Relaxed structures from a DFT study of the gas-phase oxidative addition WCp2 + CH3OH → WH(CH3O)Cp2

They can include metastable forms and fragments. Learned potentials proposed many of the starting structures.

A free molecule (10 C, 10 H and 1 W atoms, triplet), relaxed in ωB97X-D3(BJ):
21
pbc="F F F"
W -0.023 0.002 -0.045
C -1.861 -0.932 0.936
H -2.669 -0.356 1.386
C -1.839 -1.437 -0.397
H -2.602 -1.265 -1.157
C -0.638 -2.172 -0.582
H -0.334 -2.673 -1.501
C 0.106 -2.138 0.643
H 1.04 -2.663 0.838
C -0.656 -1.366 1.597
H -0.412 -1.22 2.648
C 1.198 1.677 0.773
H 1.434 1.811 1.828
C 2.001 0.974 -0.2
H 2.943 0.463 -0.009
C 1.388 1.156 -1.483
H 1.749 0.75 -2.428
C 0.226 1.956 -1.315
H -0.465 2.247 -2.106
C 0.095 2.28 0.068
H -0.682 2.906 0.505

A free molecule (10 C, 10 H and 1 W atoms, singlet), relaxed in ωB97X-D3(BJ):
21
pbc="F F F"
W -0.029 0.031 -0.027
C -1.62 -1.496 0.527
H -1.752 -2.449 0.016
C -0.749 -1.244 1.649
H -0.138 -1.982 2.167
C -0.939 0.132 2.042
H -0.472 0.631 2.89
C -1.92 0.703 1.171
H -2.278 1.732 1.199
C -2.334 -0.292 0.248
H -3.059 -0.152 -0.553
C 1.368 -0.635 -1.693
H 1.269 -1.577 -2.229
C 2.104 -0.423 -0.47
H 2.698 -1.166 0.059
C 2.019 0.984 -0.154
H 2.51 1.488 0.677
C 1.246 1.615 -1.179
H 0.99 2.673 -1.225
C 0.851 0.627 -2.117
H 0.235 0.799 -3

A free molecule (11 C, 14 H, 1 O and 1 W atoms, singlet), relaxed in ωB97X-D3(BJ):
27
pbc="F F F"
W -0.142 -0.05 0.002
C 2.611 1.165 -0.138
H 2.534 1.373 -1.227
H 2.297 2.095 0.383
H 3.681 0.998 0.094
O 1.871 0.05 0.253
C -1.705 -0.476 1.531
H -2.466 -1.243 1.422
C -1.837 0.896 1.135
H -2.702 1.367 0.671
C -0.657 1.574 1.602
H -0.434 2.63 1.467
C 0.164 0.637 2.26
H 1.17 0.837 2.625
C -0.437 -0.645 2.205
H -0.048 -1.556 2.655
C -1.326 -1.627 -1.036
H -2.168 -2.146 -0.586
C 0.042 -2.096 -1.036
H 0.429 -2.995 -0.561
C 0.772 -1.209 -1.866
H 1.851 -1.232 -2.004
C -0.08 -0.187 -2.331
H 0.215 0.646 -2.965
C -1.403 -0.429 -1.821
H -2.299 0.133 -2.078
H 0.065 1.491 -0.658
